Relaxed structures from a DFT study of these cases:
- an O vacancy with added S near the interface of amorphous HfO2 on amorphous InGa3Zn2O8
- an O vacancy near the interface of amorphous HfO2 on amorphous InGa3Zn2O8

They can include metastable forms and reference structures, such as a clean host or a free molecule. Learned potentials proposed many of the starting structures, and made any amorphous part.

A periodic cell (Ga30Hf40In10O159SZn20, charge +4), relaxed in r2SCAN:
260
Lattice="11 0 0 0 11 0 0 0 25.96" pbc="T T T"
O 6.322 8.381 0.018
Ga 0.855 4.85 0.21
O 0.588 1.324 0.368
Ga 1.81 9.341 0.54
O 4.528 5.731 0.73
O 4.281 10.984 0.657
O 0.503 8.064 0.846
O 3.45 8.446 0.907
Zn 4.744 1.895 0.964
O 10.261 5.835 0.974
In 9.714 2.422 1.077
O 7.645 9.959 1.347
Zn 7.235 0.841 1.714
O 1.835 5.508 1.692
O 7.186 5.856 1.683
Zn 7.084 7.947 1.772
In 9.806 9.804 1.808
O 1.057 10.365 1.922
Ga 1.395 1.291 2.106
O 6.225 2.59 2.136
Zn 5.721 4.56 2.082
Ga 4.491 9.755 2.08
O 3.151 2.022 2.164
Ga 0.524 6.769 2.286
O 8.985 7.8 2.301
O 9.312 0.829 2.449
O 0.589 3.037 2.375
O 8.876 3.699 2.54
Ga 8.902 5.581 2.508
In 3.481 6.749 2.461
Zn 2.626 3.832 2.696
O 5.242 8.06 2.849
O 5.776 0.052 2.966
O 1.724 7.855 3.168
O 4.254 4.861 3.372
O 3.363 10.155 3.486
Zn 7.573 2.817 3.641
O 10.58 5.8 3.571
Zn 4.064 1.009 3.673
Ga 1.511 9.665 3.712
Ga 0.173 4.065 3.889
O 1.167 0.734 4.041
O 10.316 9.61 3.962
O 8.145 6.041 4.249
Ga 6.741 10.606 4.449
In 10.081 0.767 4.484
In 9.062 7.926 4.468
O 1.907 4.261 4.571
Ga 5.47 7.838 4.702
O 7.106 8.849 4.686
O 3.477 6.863 4.849
O 8.008 0.945 4.9
O 10.23 2.929 4.99
O 6.612 3.524 5.099
Ga 3.491 5.016 5.166
O 3.69 1.934 5.257
Ga 7.21 5.168 5.521
O 1.643 9.351 5.594
O 5.868 6.384 5.721
O 5.869 0.179 5.968
In 1.923 1.139 5.986
Zn 5.074 2.854 6.146
Ga 2.761 8.017 6.064
O 9.737 7.873 6.433
O 4.577 8.632 6.351
O 10.804 0.288 6.543
Zn 0.007 9.294 6.648
Ga 7.453 1.053 6.725
Ga 10.485 3.315 6.759
O 4.096 4.485 6.862
Ga 4.755 10.316 7.11
O 10.521 5.081 7.202
O 1.113 2.605 7.251
O 7.926 5.176 7.25
Zn 5.576 7.155 7.423
O 3.067 10.993 7.426
O 6.311 2.262 7.548
O 9.109 2.251 7.521
Ga 9.157 6.554 7.564
O 2.078 7.381 7.66
O 8.297 10.698 7.747
Zn 0.973 5.821 8.056
Ga 9.905 0.568 8.193
O 7.353 7.586 8.227
In 7.748 3.544 8.568
O 0.413 9.784 8.644
O 5.776 10.323 8.642
Ga 4.216 4.566 8.781
Ga 7.452 9.361 8.822
Zn 1.824 2.428 8.947
Ga 2.217 10.256 8.893
O 4.554 6.556 9.009
Zn 5.484 1.402 9.142
O 10.255 6.873 9.13
O 3.806 2.755 9.185
Ga 2.81 7.32 9.414
O 2.323 5.353 9.459
O 6.074 4.531 9.592
O 3.477 9.087 9.563
O 2.025 0.671 10.017
O 9.861 0.953 10.028
O 7.175 1.99 9.996
Ga 10.731 8.652 9.98
In 6.453 6.575 10.095
O 8.95 9.3 10.077
O 8.923 4.133 10.344
O 6.419 8.712 10.546
O 0.929 2.949 10.598
Ga 9.64 5.833 10.586
O 1.348 7.793 10.61
Ga 4.867 9.775 10.679
O 4.949 0.601 10.844
Ga 8.258 0.893 10.997
Zn 0.466 0.494 11.11
Ga 1.685 4.532 11.076
O 8.253 6.852 11.103
In 3.403 1.88 11.214
Zn 7.037 3.475 11.287
O 3.475 4.012 11.543
O 0.069 5.31 11.631
Ga 8.029 8.759 11.653
O 0.094 9.623 11.841
In 10.116 3.127 11.973
O 5.542 6.126 12.158
O 7.758 10.641 12.228
O 8.128 2.175 12.443
O 4.436 9.177 12.39
Ga 1.173 8.117 12.489
Ga 3.88 5.324 12.675
O 10.905 1.342 12.795
S 6.679 5.045 12.842
O 2.412 6.454 12.849
O 2.816 0.917 12.939
O 1.371 3.733 13.248
O 10.69 7.348 13.342
O 7.71 8.191 13.359
Zn 5.848 8.349 13.359
Zn 10.341 10.448 13.437
Zn 3.442 10.195 13.652
O 9.727 4.194 13.781
Hf 0.301 5.477 13.825
Hf 7.402 0.855 14.094
Hf 1.528 1.943 14.078
O 2.061 8.68 14.116
O 4.22 5.294 14.475
Zn 8.982 7.419 14.584
O 5.707 2.148 14.664
O 8.922 10.722 14.734
Hf 3.182 7.102 14.864
O 4.965 8.015 15.021
O 0.561 10.911 15.004
Hf 5.623 4.074 15.197
O 6.094 10.668 15.226
O 8.451 2.173 15.311
O 1.655 5.74 15.348
O 3.012 2.474 15.472
O 10.059 5.955 15.551
O 3.288 10.595 15.556
O 0.354 2.309 15.71
O 7.292 5.038 15.659
Hf 9.14 4.093 15.826
Hf 9.947 0.906 16.087
Hf 4.559 1.035 16.101
O 7.956 7.934 16.178
Hf 1.464 9.57 16.235
Hf 6.195 8.939 16.51
O 2.654 7.787 16.678
O 10.957 8.122 16.677
Hf 1.815 3.052 17.139
O 5.293 4.046 17.103
O 10.936 4.178 17.059
Hf 0.656 6.229 17.068
O 10.278 10.428 17.455
O 5.905 1.262 17.598
O 5.48 7.25 17.572
O 8.433 4.33 17.73
Hf 9.16 8.563 17.749
O 3.464 1.928 17.884
O 9.492 1.871 17.858
Hf 6.854 5.704 17.866
O 7.56 9.834 17.875
O 2.171 10.17 17.932
O 2.16 4.889 18.002
O 4.986 9.759 18.002
O 1.007 1.869 18.547
Hf 3.669 8.162 18.497
O 8.237 6.932 18.696
Hf 5.242 2.875 18.838
Hf 10.066 3.685 18.914
O 10.741 5.823 18.903
O 1.652 7.586 19.036
Hf 6.407 0.006 19.244
Hf 10.062 0.466 19.239
Hf 2.65 0.583 19.344
O 6.071 4.813 19.453
O 10.137 8.515 19.552
O 3.832 6.506 19.689
O 6.903 2.128 19.797
Hf 1.769 5.679 19.93
O 4.61 0.993 20
O 3.242 9.483 20.132
O 8.369 10.851 20.136
O 8.816 4.584 20.238
O 0.755 10.861 20.186
O 0.692 3.964 20.339
O 9.832 2.134 20.45
O 4.156 3.49 20.445
Hf 9.477 6.56 20.445
Hf 0.965 8.841 20.563
O 6.146 9.803 20.954
O 2.331 1.68 21.146
Hf 4.732 5.357 21.203
Hf 7.611 3.282 21.294
O 0.405 6.841 21.284
O 8.069 7.73 21.331
Hf 0.517 2.338 21.555
O 2.656 5.631 21.753
Hf 8.114 9.676 21.82
Hf 4.369 9.088 21.884
Hf 4.176 2.05 22.022
O 6.631 4.919 21.997
O 5.306 7.215 22.024
O 10.28 9.511 21.96
O 2.281 8.472 22.188
O 9.139 5.701 22.417
O 4.196 -0.001 22.525
O 6.205 2.177 22.5
O 4.226 4.01 22.913
Hf 7.229 6.694 22.927
O 8.682 2.847 22.954
O 0.449 3.516 23.149
Hf 1.616 6.79 23.098
O 0.416 0.962 23.233
O 7.232 8.716 23.518
O 8.664 10.801 23.512
Hf 10.669 10.178 23.774
Hf 9.623 4.413 23.918
O 3.15 1.746 24.032
O 0.3 8.214 23.991
O 4.301 8.949 24.028
Hf 7.076 2.192 24.394
O 3.103 6.382 24.422
O 0.309 5.808 24.542
O 5.8 5.981 24.462
Hf 3.895 10.885 24.558
O 6.044 0.322 24.666
Hf 1.244 2.206 24.667
O 8.513 6.462 24.683
Hf 4.117 4.491 24.813
O 1.897 10.289 24.943
O 8.032 3.869 25.134
Hf 7.484 9.988 25.14
Hf 4.634 7.466 25.346
O 5.41 3.009 25.399
Hf 10.171 7.36 25.414
O 10.658 3.507 25.539
O 2.317 3.832 25.497
O 9.571 9.417 25.534
Zn 7.169 5.447 25.79
O 8.153 1.216 25.912

A periodic cell (Ga30Hf40In10O159SZn20, charge +4), relaxed in r2SCAN:
260
Lattice="11 0 0 0 11 0 0 0 25.96" pbc="T T T"
O 6.337 8.359 0.01
Ga 0.856 4.838 0.203
O 0.585 1.288 0.377
Ga 1.825 9.327 0.559
O 4.525 5.731 0.715
O 4.321 10.975 0.657
O 0.592 7.981 0.774
O 10.251 5.823 0.944
O 3.48 8.455 0.903
Zn 4.759 1.887 0.984
In 9.703 2.426 1.086
O 7.661 9.955 1.349
Zn 7.248 0.844 1.739
O 1.835 5.498 1.676
O 7.2 5.873 1.69
Zn 7.099 7.962 1.794
In 9.786 9.831 1.847
O 1.028 10.332 1.933
Ga 1.389 1.277 2.119
O 6.223 2.612 2.145
Zn 5.734 4.572 2.081
Ga 4.524 9.77 2.099
O 3.147 2.011 2.159
Ga 0.525 6.769 2.269
O 9.04 7.81 2.32
O 0.578 3.019 2.354
In 3.477 6.774 2.442
O 9.31 0.854 2.48
Ga 8.906 5.596 2.525
O 8.893 3.714 2.56
Zn 2.632 3.832 2.659
O 5.259 8.077 2.845
O 5.789 0.064 3.017
O 1.719 7.856 3.153
O 4.247 4.905 3.342
O 10.59 5.8 3.548
O 3.358 10.162 3.474
Zn 7.57 2.841 3.639
Zn 4.06 1.015 3.683
Ga 1.519 9.658 3.731
Ga 0.167 4.065 3.85
O 10.316 9.646 4.011
O 1.186 0.747 4.05
O 8.182 6.063 4.278
In 10.106 0.807 4.51
O 1.9 4.27 4.522
In 9.071 7.956 4.491
Ga 6.766 10.66 4.508
Ga 5.473 7.871 4.697
O 7.114 8.89 4.707
O 8.047 0.993 4.95
O 3.502 6.928 4.854
O 10.259 2.971 5.019
O 6.629 3.558 5.104
Ga 3.455 5.07 5.096
O 3.724 1.95 5.267
Ga 7.236 5.192 5.542
O 1.653 9.343 5.604
O 5.896 6.415 5.701
O 5.933 0.26 6.042
In 1.946 1.206 6.002
Ga 2.808 8.057 6.113
Zn 5.099 2.891 6.152
O 4.625 8.69 6.369
O 9.748 7.919 6.465
O 10.867 0.356 6.575
Zn 0.018 9.352 6.652
Ga 7.522 1.146 6.784
Ga 10.536 3.405 6.771
O 4.03 4.519 6.767
Ga 4.796 10.377 7.142
O 1.162 2.698 7.27
O 10.534 5.148 7.302
O 7.905 5.242 7.306
O 3.093 0.018 7.408
Zn 5.701 7.221 7.388
O 9.188 2.322 7.568
O 6.386 2.401 7.582
Ga 9.142 6.629 7.614
O 2.161 7.43 7.726
O 8.371 10.796 7.822
Zn 0.924 5.995 8.208
Ga 10.005 0.642 8.255
O 7.405 7.668 8.274
Ga 3.935 4.708 8.616
O 0.454 9.823 8.644
In 7.861 3.618 8.651
O 5.812 10.418 8.676
O 4.653 6.494 8.88
Ga 7.51 9.455 8.867
Ga 2.254 10.322 8.892
Zn 1.791 2.579 8.99
O 3.845 2.944 9.135
Zn 5.552 1.601 9.153
O 10.267 6.917 9.192
Ga 2.942 7.407 9.476
O 2.386 5.501 9.574
O 3.552 9.179 9.6
O 2.007 0.778 9.947
O 7.359 1.948 9.991
O 6.423 4.561 10.03
Ga 10.792 8.712 9.999
O 10.055 1.04 10.112
O 9.02 9.328 10.1
In 6.417 6.692 10.152
O 9.141 4.061 10.412
O 6.533 8.896 10.55
Ga 9.675 5.835 10.635
O 1.412 7.857 10.607
Ga 4.97 9.99 10.626
O 4.936 0.834 10.783
O 1.363 3.174 10.767
Ga 8.433 0.893 11.047
In 3.36 2.079 11.172
O 8.265 6.83 11.16
Zn 0.659 0.411 11.264
Zn 7.241 3.425 11.356
Ga 1.992 4.873 11.408
O 0.107 5.333 11.668
Ga 8.093 8.736 11.678
O 3.71 4.085 11.765
O 5.025 6.874 11.757
In 10.473 3.154 11.904
O 0.102 9.608 11.862
O 8.143 10.602 12.329
O 4.688 9.641 12.419
O 7.906 2.094 12.527
Ga 4.839 5.26 12.505
Ga 1.139 8.077 12.489
O 2.624 0.925 12.738
O 2.163 6.334 12.825
O 10.86 1.324 12.867
S 7.103 5.006 13.134
Zn 5.692 8.201 13.138
O 1.29 3.633 13.376
O 10.632 7.394 13.399
O 7.614 8.132 13.368
Zn 10.08 10.42 13.377
Zn 3.381 10.299 13.537
O 9.726 4.125 13.733
Hf 0.272 5.473 13.827
O 2.155 8.67 14.023
Hf 1.547 1.827 14.149
Hf 7.322 0.835 14.152
O 4.325 5.278 14.303
O 6.963 4.317 14.538
Zn 9.036 7.536 14.595
Hf 3.137 6.948 14.69
O 5.574 1.886 14.832
O 4.919 7.886 14.907
O 8.721 10.611 14.88
O 0.265 10.656 14.991
O 6.037 10.473 15.214
O 8.457 2.073 15.324
O 2.908 10.998 15.321
Hf 4.856 3.666 15.351
O 1.637 5.673 15.355
O 3.012 2.847 15.458
O 10.028 5.918 15.512
Hf 9.131 3.997 15.715
O 0.486 2.006 15.878
Hf 9.855 0.774 16.13
Hf 1.461 9.492 16.101
O 7.962 7.824 16.198
Hf 4.632 0.509 16.318
Hf 6.161 8.742 16.349
O 2.59 7.719 16.559
O 10.877 8.134 16.708
O 10.807 4.087 16.994
O 7.872 4.665 17
Hf 0.566 6.223 17.011
Hf 1.788 2.987 17.192
O 5.18 4.083 17.194
O 4.64 9.768 17.403
O 5.367 7.256 17.588
O 9.954 10.416 17.604
O 5.945 1.206 17.698
Hf 9.024 8.539 17.833
O 2.028 10.2 17.821
O 3.41 1.809 17.861
O 9.454 1.944 17.896
O 2.043 4.825 18.002
O 7.288 9.651 17.982
Hf 6.65 5.752 18.08
Hf 3.549 8.121 18.417
O 0.93 1.911 18.694
O 8.104 6.915 18.8
Hf 5.213 2.81 18.901
O 10.711 5.766 18.86
Hf 10.226 3.642 18.973
O 1.597 7.585 19.009
Hf 10.083 0.545 19.285
Hf 6.52 0.063 19.378
Hf 2.645 0.493 19.364
O 5.986 4.716 19.583
O 3.769 6.451 19.642
O 10.057 8.38 19.584
O 6.922 2.128 19.863
O 8.687 4.489 19.889
Hf 1.757 5.697 19.922
O 4.633 0.947 19.995
O 3.391 9.489 19.985
O 0.752 10.774 20.155
O 8.424 10.839 20.182
O 0.688 3.971 20.398
Hf 9.418 6.425 20.423
O 4.073 3.421 20.464
O 9.832 2.161 20.556
Hf 0.816 8.775 20.586
O 6.192 9.779 20.979
O 2.341 1.579 21.154
Hf 4.664 5.3 21.247
Hf 7.675 3.326 21.345
O 0.35 6.771 21.288
O 8.14 7.655 21.41
Hf 0.562 2.308 21.612
O 2.616 5.596 21.751
Hf 4.372 9.05 21.854
Hf 8.139 9.609 21.88
O 6.569 4.878 22.034
O 5.297 7.179 21.985
O 10.299 9.482 21.974
Hf 4.188 2.017 22.064
O 2.289 8.43 22.068
O 9.05 5.401 22.262
O 6.214 2.171 22.491
O 4.203 10.956 22.513
O 4.198 3.983 22.933
Hf 7.212 6.63 22.929
O 8.672 2.774 23.02
Hf 1.634 6.766 23.101
O 0.434 0.935 23.248
O 0.487 3.484 23.177
O 7.229 8.675 23.529
O 8.701 10.742 23.533
Hf 10.699 10.155 23.812
Hf 9.616 4.385 23.933
O 3.166 1.701 24.033
O 0.327 8.196 23.971
O 4.287 8.907 23.995
Hf 7.08 2.173 24.412
O 3.116 6.367 24.403
O 0.314 5.78 24.508
O 5.817 5.965 24.471
O 6.058 0.286 24.64
O 8.579 6.386 24.582
Hf 3.919 10.842 24.56
Hf 1.265 2.176 24.703
Hf 4.128 4.48 24.839
O 1.908 10.27 24.953
O 8.038 3.854 25.166
Hf 7.497 9.969 25.168
O 5.407 2.989 25.402
Hf 10.19 7.342 25.405
Hf 4.656 7.457 25.355
O 10.673 3.478 25.541
O 2.33 3.807 25.511
O 9.603 9.383 25.551
Zn 7.214 5.458 25.799
O 8.161 1.199 25.906

A periodic cell (Ga30Hf40In10O159SZn20, charge +3, net moment 1 μB), relaxed in r2SCAN:
260
Lattice="11 0 0 0 11 0 0 0 25.96" pbc="T T T"
O 6.325 8.364 0.007
Ga 0.863 4.844 0.219
O 0.591 1.296 0.37
Ga 1.823 9.325 0.55
O 4.512 5.728 0.726
O 4.288 10.975 0.657
O 0.638 7.939 0.751
O 10.254 5.811 0.944
O 3.47 8.45 0.92
Zn 4.758 1.882 0.986
In 9.704 2.432 1.082
O 7.674 9.949 1.353
Zn 7.258 0.849 1.733
O 1.825 5.49 1.712
O 7.192 5.873 1.687
Zn 7.095 7.963 1.804
In 9.765 9.837 1.849
O 1 10.324 1.913
Ga 1.378 1.28 2.113
O 6.204 2.608 2.144
Zn 5.727 4.57 2.083
Ga 4.501 9.757 2.097
O 3.137 2.006 2.158
Ga 0.493 6.767 2.279
O 9.09 7.788 2.31
O 0.577 3.024 2.364
O 9.314 0.866 2.478
O 8.873 3.706 2.543
Ga 8.894 5.58 2.52
In 3.452 6.756 2.474
Zn 2.635 3.82 2.695
O 5.233 8.058 2.856
O 5.758 0.04 2.99
O 1.679 7.851 3.179
O 4.25 4.881 3.369
O 3.323 10.152 3.46
Zn 7.551 2.839 3.622
O 10.574 5.778 3.563
Zn 4.048 0.997 3.671
Ga 1.481 9.664 3.713
Ga 0.174 4.054 3.875
O 1.156 0.741 4.032
O 10.302 9.645 4.011
O 8.144 6.059 4.26
In 10.075 0.799 4.501
In 9.082 7.93 4.472
Ga 6.746 10.623 4.461
O 1.904 4.249 4.567
Ga 5.481 7.854 4.695
O 7.119 8.861 4.679
O 8.014 0.952 4.933
O 3.464 6.875 4.855
O 10.226 2.948 5.005
O 6.624 3.533 5.105
Ga 3.48 5.023 5.15
O 3.693 1.929 5.252
Ga 7.21 5.178 5.527
O 1.636 9.381 5.594
O 5.872 6.404 5.714
O 5.881 0.202 5.984
In 1.916 1.177 5.973
Zn 5.082 2.85 6.13
Ga 2.764 8.052 6.05
O 4.579 8.671 6.33
O 9.739 7.893 6.45
O 10.809 0.326 6.568
Zn 10.998 9.33 6.647
Ga 7.458 1.073 6.749
Ga 10.468 3.354 6.769
O 4.103 4.483 6.827
Ga 4.745 10.352 7.11
O 1.109 2.653 7.236
O 10.494 5.118 7.221
O 7.907 5.201 7.268
O 3.053 0.024 7.422
Zn 5.624 7.212 7.399
O 6.321 2.291 7.562
O 9.115 2.292 7.569
Ga 9.115 6.6 7.591
O 2.048 7.461 7.651
O 8.308 10.742 7.806
Zn 0.954 5.899 8.009
Ga 9.922 0.609 8.228
O 7.372 7.622 8.246
In 7.721 3.584 8.61
O 5.772 10.363 8.633
Ga 4.24 4.612 8.725
O 0.398 9.823 8.664
Zn 1.818 2.454 8.921
O 4.54 6.597 8.904
Ga 7.452 9.396 8.856
Ga 2.209 10.291 8.889
Zn 5.506 1.451 9.148
O 3.786 2.82 9.161
O 10.226 6.895 9.163
O 2.324 5.411 9.394
Ga 2.834 7.368 9.381
O 6.051 4.579 9.607
O 3.483 9.136 9.56
O 2.007 0.711 10.01
Ga 10.741 8.666 9.991
O 9.869 0.992 10.079
O 7.156 2.088 10.075
In 6.364 6.623 10.133
O 8.964 9.278 10.118
O 8.932 4.145 10.397
O 6.444 8.805 10.524
O 0.95 2.999 10.594
Ga 9.614 5.861 10.613
O 1.373 7.821 10.6
Ga 4.871 9.845 10.675
O 4.933 0.671 10.822
Ga 8.237 0.952 11.012
Ga 1.689 4.619 10.978
Zn 0.485 0.47 11.142
In 3.399 1.973 11.159
O 8.184 6.804 11.187
Zn 7.146 3.605 11.419
O 3.409 4.081 11.569
O 0.095 5.352 11.608
Ga 8.001 8.786 11.679
O 5.225 6.622 11.902
O 0.107 9.632 11.85
In 10.197 3.084 11.953
O 7.779 10.672 12.231
O 4.469 9.324 12.4
O 8.174 2.162 12.507
Ga 3.959 5.512 12.489
Ga 1.198 8.133 12.485
O 2.862 1.032 12.895
O 10.959 1.308 12.863
O 2.327 6.448 12.863
S 7.121 5.147 13.177
Zn 5.746 8.09 13.191
O 1.281 3.674 13.332
O 10.695 7.392 13.338
O 7.661 8.271 13.393
Zn 10.235 10.41 13.418
Zn 3.453 10.291 13.606
O 9.708 4.225 13.681
Hf 0.323 5.49 13.769
Hf 7.394 0.863 14.077
Hf 1.58 1.914 14.109
O 2.113 8.683 14.12
O 4.275 5.298 14.304
O 6.942 4.306 14.527
Zn 9.021 7.517 14.531
O 5.622 1.886 14.795
Hf 3.17 7.044 14.825
O 8.831 10.682 14.769
O 4.972 7.911 14.976
O 0.342 10.692 15.04
O 6.131 10.501 15.229
O 8.523 2.114 15.311
Hf 4.948 3.704 15.305
O 1.642 5.713 15.34
O 3.085 2.852 15.449
O 3.017 10.884 15.412
O 10.032 5.949 15.453
Hf 9.071 4.066 15.67
O 0.565 2.034 15.874
Hf 9.919 0.83 16.126
O 8.009 7.853 16.203
Hf 1.477 9.515 16.174
Hf 4.714 0.56 16.303
Hf 6.226 8.797 16.394
O 2.638 7.765 16.643
O 10.911 8.109 16.737
O 10.758 4.1 16.959
O 7.891 4.701 17.028
Hf 0.52 6.172 16.976
Hf 1.858 2.992 17.184
O 5.215 4.108 17.168
O 4.749 9.844 17.492
O 5.406 7.315 17.631
O 10.047 10.426 17.574
O 6.011 1.26 17.699
Hf 9.088 8.55 17.836
O 3.462 1.837 17.867
O 9.49 1.929 17.909
O 2.097 10.188 17.895
O 2.029 4.844 17.979
O 7.381 9.698 17.984
Hf 6.668 5.794 18.094
Hf 3.593 8.185 18.473
O 0.981 1.926 18.677
O 8.141 6.938 18.807
Hf 5.256 2.841 18.896
O 10.737 5.79 18.862
Hf 10.254 3.646 18.962
O 1.647 7.645 19.09
Hf 10.107 0.534 19.292
Hf 6.544 0.083 19.373
Hf 2.689 0.524 19.38
O 6.013 4.743 19.585
O 3.794 6.457 19.636
O 10.084 8.416 19.604
O 6.954 2.152 19.876
O 8.724 4.496 19.89
Hf 1.775 5.732 19.914
O 4.671 0.978 19.998
O 3.44 9.532 20.043
O 0.785 10.807 20.179
O 8.445 10.86 20.194
O 0.714 3.987 20.387
Hf 9.442 6.438 20.434
O 9.874 2.165 20.543
O 4.107 3.439 20.463
Hf 0.841 8.806 20.625
O 6.217 9.795 20.98
O 2.374 1.605 21.166
Hf 4.673 5.315 21.251
O 0.36 6.784 21.301
Hf 7.7 3.352 21.356
O 8.166 7.665 21.424
Hf 0.59 2.325 21.609
O 2.627 5.616 21.745
Hf 4.404 9.072 21.885
Hf 8.154 9.624 21.892
O 6.578 4.893 22.039
O 5.313 7.193 21.988
O 10.31 9.509 21.989
Hf 4.219 2.04 22.073
O 2.31 8.445 22.098
O 9.056 5.399 22.259
O 6.24 2.186 22.498
O 4.239 10.98 22.529
O 4.206 3.997 22.935
Hf 7.219 6.646 22.938
O 8.7 2.781 23.02
Hf 1.643 6.773 23.109
O 0.444 0.951 23.247
O 0.505 3.502 23.174
O 7.229 8.688 23.529
O 8.707 10.749 23.548
Hf 10.71 10.171 23.83
Hf 9.63 4.397 23.938
O 3.175 1.716 24.04
O 0.324 8.202 23.967
O 4.287 8.92 24.016
Hf 7.102 2.179 24.423
O 3.124 6.369 24.402
O 0.322 5.786 24.513
O 5.819 5.971 24.478
O 8.588 6.396 24.58
Hf 3.922 10.856 24.571
O 6.062 0.295 24.668
Hf 1.273 2.192 24.701
Hf 4.139 4.486 24.849
O 1.901 10.273 24.945
O 8.046 3.869 25.158
Hf 7.499 9.973 25.19
O 5.417 2.994 25.404
Hf 10.2 7.349 25.413
Hf 4.655 7.462 25.376
O 10.683 3.485 25.54
O 2.336 3.821 25.518
O 9.619 9.384 25.559
Zn 7.22 5.468 25.8
O 8.188 1.213 25.893
